Relaxed structures from a DFT study of the reaction H2O* + F* → HF* + OH* on Mo(110) precovered with 10.7 F per nm²

They can include metastable forms and reference structures, such as a clean host or a free molecule. Learned potentials proposed many of the starting structures, and made any amorphous part.

A slab (F12Mo64), relaxed in rev-vdW-DF2 with the first 32 atoms held:
76
Lattice="10.9074 0 0 -3.6358 10.2836 0 0 0 22.5" pbc="T T F"
Mo 0 0 6
Mo 2.727 0 6
Mo 5.454 0 6
Mo 8.181 0 6
Mo -0.909 2.571 6
Mo 1.818 2.571 6
Mo 4.545 2.571 6
Mo 7.272 2.571 6
Mo -1.818 5.142 6
Mo 0.909 5.142 6
Mo 3.636 5.142 6
Mo 6.363 5.142 6
Mo -2.727 7.713 6
Mo 0 7.713 6
Mo 2.727 7.713 6
Mo 5.454 7.713 6
Mo 0.909 1.285 8.226
Mo 3.636 1.285 8.226
Mo 6.363 1.285 8.226
Mo 9.089 1.285 8.226
Mo 0 3.856 8.226
Mo 2.727 3.856 8.226
Mo 5.454 3.856 8.226
Mo 8.181 3.856 8.226
Mo -0.909 6.427 8.226
Mo 1.818 6.427 8.226
Mo 4.545 6.427 8.226
Mo 7.272 6.427 8.226
Mo -1.818 8.998 8.226
Mo 0.909 8.998 8.226
Mo 3.636 8.998 8.226
Mo 6.363 8.998 8.226
Mo 7.292 2.547 10.436
Mo -0.897 2.56 10.414
Mo 4.527 2.573 10.442
Mo 9.086 5.126 10.411
Mo 2.728 7.704 10.422
Mo 8.158 7.689 10.448
Mo 7.26 10.269 10.435
Mo 1.838 2.549 10.543
Mo 0.935 5.127 10.505
Mo 3.625 5.13 10.453
Mo 6.35 5.142 10.467
Mo 0.016 7.694 10.472
Mo 5.459 7.699 10.548
Mo -0.904 10.274 10.517
Mo 1.82 10.268 10.46
Mo 4.588 10.26 10.501
Mo 6.346 1.415 12.541
Mo 8.305 3.817 12.548
Mo 0.84 1.309 12.607
Mo -0.067 3.881 12.627
Mo 5.588 3.854 12.572
Mo 1.888 6.4 12.645
Mo 4.459 6.412 12.636
Mo -0.98 6.454 12.629
Mo -1.833 9.045 12.589
Mo 3.583 8.969 12.627
Mo 9.168 1.247 12.676
Mo 7.462 6.364 12.72
Mo 1.106 8.917 12.686
Mo 3.846 1.351 12.788
Mo 2.927 3.831 12.783
Mo 6.564 9.017 12.789
F 2.057 0.359 14.031
F 7.429 0.388 14.019
F -0.644 8.083 14.046
F 1.108 2.923 14.059
F 0.244 5.538 14.067
F 5.713 5.452 14.052
F 4.761 8.045 14.073
F 9.951 0.148 14.338
F 2.843 5.4 14.274
F 7.274 7.689 14.325
F 0.981 10.271 14.267
F 3.613 2.664 14.4
